Relaxed structures: Pbca ZnAs(100) on Pnma TlF3(101)

1 cell of ZnAs(100) on 1 of TlF3(101), with [010] along [010]; the film is strained by +0.9% and −3.6% in the plane and +1.4% along its normal. The learned potential PET-MAD placed the film on the substrate, for up to three pairs of terminations. DFT then relaxed up to 6 Å on each side of the interface, with the rest of the substrate held and the rest of the film rigid, and the same atoms of each slab alone.

The interface (32 As, 60 F, 20 Tl and 32 Zn atoms), relaxed in r2SCAN+rVV10:
144
Lattice="6.9568 0 0 0 7.6015 0 0 0 56" pbc="T T F"
F 1.747 5.576 6.944
F 1.748 1.905 7.46
F 3.817 0.101 7.679
F 6.635 0.087 7.679
Tl 1.744 3.794 8.323
Tl 1.748 7.295 8.353
F 3.975 2.93 8.657
F 6.459 2.922 8.654
F 0.318 5.336 9.018
F 3.163 5.344 9.023
Tl 5.225 0.916 9.136
Tl 5.221 4.47 9.616
F 0.49 0.593 10.038
F 2.993 0.592 10.037
F 5.216 6.55 10.179
F 1.74 3.13 10.424
F 5.211 2.053 10.973
F 1.734 6.14 11.369
F 3.939 4.548 11.478
F 6.496 4.546 11.48
Tl 1.74 0.607 11.929
Tl 1.74 4.158 12.312
F 3.951 7.504 12.536
F 6.484 7.505 12.541
F 0.459 2.311 12.65
F 3.019 2.311 12.65
Tl 5.218 5.632 12.923
Tl 5.218 1.586 13.236
F 0.459 5.236 13.765
F 3.019 5.236 13.765
F 5.218 3.652 13.886
F 1.739 0.139 14.112
F 5.218 6.755 14.775
F 1.739 3.242 15.001
F 3.938 1.658 15.122
F 6.497 1.658 15.122
Tl 1.739 5.308 15.652
Tl 1.739 1.261 15.965
F 3.938 4.583 16.237
F 6.497 4.583 16.237
F 0.459 7.013 16.343
F 3.019 7.013 16.343
Tl 5.218 2.733 16.615
Tl 5.218 6.288 16.928
F 0.459 2.337 17.458
F 3.019 2.337 17.458
F 5.218 0.753 17.578
F 1.739 4.841 17.804
F 5.218 3.856 18.468
F 1.739 0.343 18.693
F 3.938 6.36 18.814
F 6.497 6.36 18.814
Tl 1.739 2.409 19.344
Tl 1.739 5.964 19.657
F 6.49 1.632 20.025
F 3.926 1.681 20.027
F 0.455 4.083 20.094
F 2.956 4.114 20.113
Tl 5.192 7.452 20.32
Tl 5.266 3.411 20.615
F 5.163 5.474 21.227
F 3.031 7.016 21.216
F 0.451 6.774 21.299
F 1.625 1.714 21.49
F 3.975 3.334 22.355
F 5.386 0.489 22.473
F 6.71 3.629 22.585
F 2.217 5.245 22.949
Tl 1.701 7.408 23.012
Tl 1.831 3.16 23.114
F 3.062 1.363 23.673
Tl 5.103 5.209 23.807
F 0.548 1.486 24.046
F 0.453 6.451 24.584
Tl 5.267 0.816 24.699
F 4.536 3.058 24.862
F 3.001 6.881 24.986
F 2.012 3.778 25.31
Zn 1.848 5.764 25.932
F 6.422 3.976 26.281
Zn 3.499 3.113 26.515
F 3.799 5.019 26.806
As 4.863 1.336 27.417
As 0.19 5.077 27.504
Zn 0.1 1.52 28.521
Zn 4.873 5.414 28.485
As 1.526 3.478 28.698
As 3.513 7.441 28.692
As 4.84 3.524 30.064
As 0.323 7.252 30.066
Zn 3.507 1.548 30.533
Zn 1.659 5.247 30.552
Zn 0.08 3.222 31.024
Zn 5.04 7.07 30.953
As 1.356 1.195 31.63
As 3.815 5.042 31.649
As 4.852 1.198 32.866
As 0.329 4.997 32.873
Zn 3.551 3.219 33.417
Zn 1.631 7.018 33.414
Zn 0.075 1.474 33.904
Zn 5.105 5.277 33.909
As 1.375 3.499 34.455
As 3.805 7.304 34.452
As 4.859 3.498 35.74
As 0.327 7.3 35.736
Zn 3.556 1.475 36.285
Zn 1.63 5.279 36.286
Zn 0.078 3.221 36.78
Zn 5.109 7.018 36.778
As 1.376 1.194 37.322
As 3.809 4.992 37.324
As 4.852 1.198 38.605
As 0.329 4.997 38.611
Zn 3.551 3.219 39.156
Zn 1.631 7.018 39.153
Zn 0.075 1.474 39.643
Zn 5.105 5.277 39.648
As 1.375 3.499 40.194
As 3.805 7.304 40.191
As 4.859 3.498 41.479
As 0.327 7.3 41.475
Zn 3.556 1.475 42.024
Zn 1.63 5.279 42.025
Zn 0.078 3.221 42.519
Zn 5.109 7.018 42.517
As 1.376 1.194 43.06
As 3.809 4.992 43.063
As 4.864 1.218 44.306
As 0.325 5.018 44.309
Zn 3.559 3.202 44.927
Zn 1.628 7.003 44.928
Zn 0.094 1.458 45.325
Zn 5.093 5.261 45.325
As 1.368 3.541 45.911
As 3.821 7.345 45.91
As 4.797 3.578 47.312
As 0.393 7.373 47.312
Zn 3.308 1.624 47.587
Zn 1.886 5.421 47.584
Zn 0.023 2.768 47.933
Zn 5.162 6.575 47.933
As 1.428 1.196 49.029
As 3.764 5 49.031

The strained slab of Pbca ZnAs(100) alone (32 As and 32 Zn atoms), relaxed in r2SCAN+rVV10:
64
Lattice="6.9568 0 0 0 7.6015 0 0 0 35.84" pbc="T T F"
As 4.863 1.267 6.843
As 0.266 5.067 6.846
Zn 3.496 2.88 7.937
Zn 1.634 6.678 7.938
Zn 6.741 1.649 8.3
Zn 5.347 5.45 8.303
As 1.284 3.614 8.558
As 3.845 7.416 8.555
As 4.822 3.584 9.994
As 0.305 7.384 9.993
Zn 3.541 1.486 10.515
Zn 1.585 5.288 10.52
Zn 0.064 3.258 10.971
Zn 5.063 7.058 10.969
As 1.359 1.273 11.569
As 3.768 5.073 11.571
As 4.823 1.248 12.821
As 0.3 5.048 12.827
Zn 3.522 3.27 13.372
Zn 1.602 7.068 13.369
Zn 0.047 1.525 13.859
Zn 5.076 5.327 13.864
As 1.347 3.549 14.41
As 3.776 7.355 14.407
As 4.83 3.548 15.695
As 0.298 7.351 15.69
Zn 3.527 1.525 16.239
Zn 1.601 5.33 16.24
Zn 0.049 3.271 16.735
Zn 5.08 7.068 16.733
As 1.347 1.245 17.276
As 3.78 5.043 17.278
As 4.823 1.248 18.56
As 0.3 5.048 18.566
Zn 3.522 3.27 19.111
Zn 1.602 7.068 19.108
Zn 0.047 1.525 19.598
Zn 5.076 5.327 19.603
As 1.347 3.549 20.149
As 3.776 7.355 20.145
As 4.83 3.548 21.434
As 0.298 7.351 21.429
Zn 3.527 1.525 21.978
Zn 1.601 5.33 21.979
Zn 0.049 3.271 22.474
Zn 5.08 7.068 22.471
As 1.347 1.245 23.015
As 3.78 5.043 23.017
As 4.836 1.269 24.26
As 0.296 5.069 24.264
Zn 3.53 3.253 24.881
Zn 1.6 7.054 24.882
Zn 0.066 1.508 25.28
Zn 5.065 5.311 25.279
As 1.34 3.591 25.866
As 3.792 7.395 25.864
As 4.769 3.628 27.267
As 0.364 7.424 27.267
Zn 3.28 1.675 27.542
Zn 1.858 5.471 27.539
Zn 6.951 2.818 27.887
Zn 5.134 6.626 27.888
As 1.4 1.246 28.984
As 3.735 5.051 28.986
